Relaxed point defects in WGe2 (Pnma)

Each is one defect in a periodic cell, named by the atoms that it adds and removes. Nearby atoms may have rearranged, and its site needn't be the most stable one. Unless it was free, the lattice is the bulk crystal's, which may come from another functional.

P in place of one W atom (Ge32PW15), relaxed in r2SCAN:
48
Lattice="-6.3772 -6.9321 0 6.3772 -6.9321 0 6.3772 0 8.5385" pbc="T T T"
Ge -2.318 -9.568 0.395
Ge 4.059 -9.495 0.395
Ge -2.333 -6.066 0.398
Ge 4.081 -6.066 0.383
P -4.877 -6.066 0.786
Ge -0.412 -7.803 1.148
Ge -0.412 -4.328 1.148
Ge -0.433 -11.233 1.23
Ge 5.945 -7.83 1.23
W 1.588 -9.496 1.487
W 1.592 -6.066 1.469
W 1.588 -2.635 1.487
W -1.556 -6.066 2.844
W -1.605 -9.526 2.864
W 4.772 -9.538 2.864
W 4.739 -6.066 2.865
Ge 2.77 -11.313 3.107
Ge 2.77 -0.819 3.107
Ge 2.761 -7.807 3.181
Ge 2.761 -4.325 3.181
Ge 7.248 -6.066 3.788
Ge 0.857 -6.066 3.929
Ge 0.855 -9.552 3.95
Ge 0.855 -2.579 3.95
Ge 5.535 -11.261 4.641
Ge -0.842 -7.802 4.641
Ge 5.54 -7.765 4.646
Ge 5.54 -4.367 4.646
Ge 3.606 -12.998 5.388
Ge 3.608 -9.56 5.384
Ge 3.598 -6.066 5.415
Ge 3.608 -2.571 5.384
W 1.613 -7.823 5.719
W 7.972 -7.768 5.739
W 7.972 -4.363 5.739
W 1.613 -4.309 5.719
W 4.803 -11.265 7.111
W 4.769 -7.803 7.111
W 4.769 -4.328 7.111
W 4.803 -0.866 7.111
Ge 0.373 -6.066 7.225
Ge 6.788 -9.499 7.434
Ge 6.771 -6.066 7.434
Ge 6.788 -2.633 7.434
Ge 2.354 -7.909 8.158
Ge 8.721 -7.779 8.197
Ge 8.721 -4.353 8.197
Ge 2.354 -4.222 8.158

P in place of one Ge atom (Ge31PW16), relaxed in r2SCAN:
48
Lattice="-6.3772 -6.9321 0 6.3772 -6.9321 0 6.3772 0 8.5385" pbc="T T T"
Ge -2.341 -9.53 0.345
Ge 4.036 -9.533 0.345
Ge -2.349 -6.066 0.358
Ge 4.046 -6.066 0.352
Ge -0.41 -11.252 1.116
Ge -0.411 -7.799 1.126
Ge 5.968 -7.812 1.116
Ge -0.411 -4.332 1.126
W 1.586 -9.527 1.448
W 1.591 -6.066 1.446
W 1.586 -2.604 1.448
W 1.563 -12.998 1.519
W -1.599 -9.535 2.817
W 4.778 -9.529 2.817
W -1.607 -6.066 2.821
W 4.832 -6.066 2.83
Ge 2.79 -7.793 3.14
Ge 2.79 -4.338 3.14
Ge 2.784 -11.259 3.153
Ge 2.784 -0.872 3.153
Ge 0.858 -9.531 3.916
Ge 0.858 -6.066 3.921
P 7.204 -6.066 3.947
Ge 0.858 -2.601 3.916
Ge 5.53 -11.261 4.615
Ge -0.847 -7.802 4.615
Ge 5.519 -7.808 4.618
Ge 5.519 -4.323 4.618
Ge 3.619 -12.998 5.382
Ge 3.592 -9.541 5.395
Ge 3.604 -6.066 5.396
Ge 3.592 -2.59 5.395
W 1.608 -7.801 5.722
W 7.965 -7.748 5.679
W 7.965 -4.383 5.679
W 1.608 -4.33 5.722
W 4.794 -11.265 7.088
W 4.785 -7.794 7.09
W 4.785 -4.338 7.09
W 4.794 -0.866 7.088
Ge 6.787 -9.519 7.402
Ge 0.411 -6.066 7.411
Ge 6.773 -6.066 7.432
Ge 6.787 -2.612 7.402
Ge 2.325 -7.792 8.206
Ge 8.713 -7.794 8.178
Ge 2.325 -4.34 8.206
Ge 8.713 -4.337 8.178
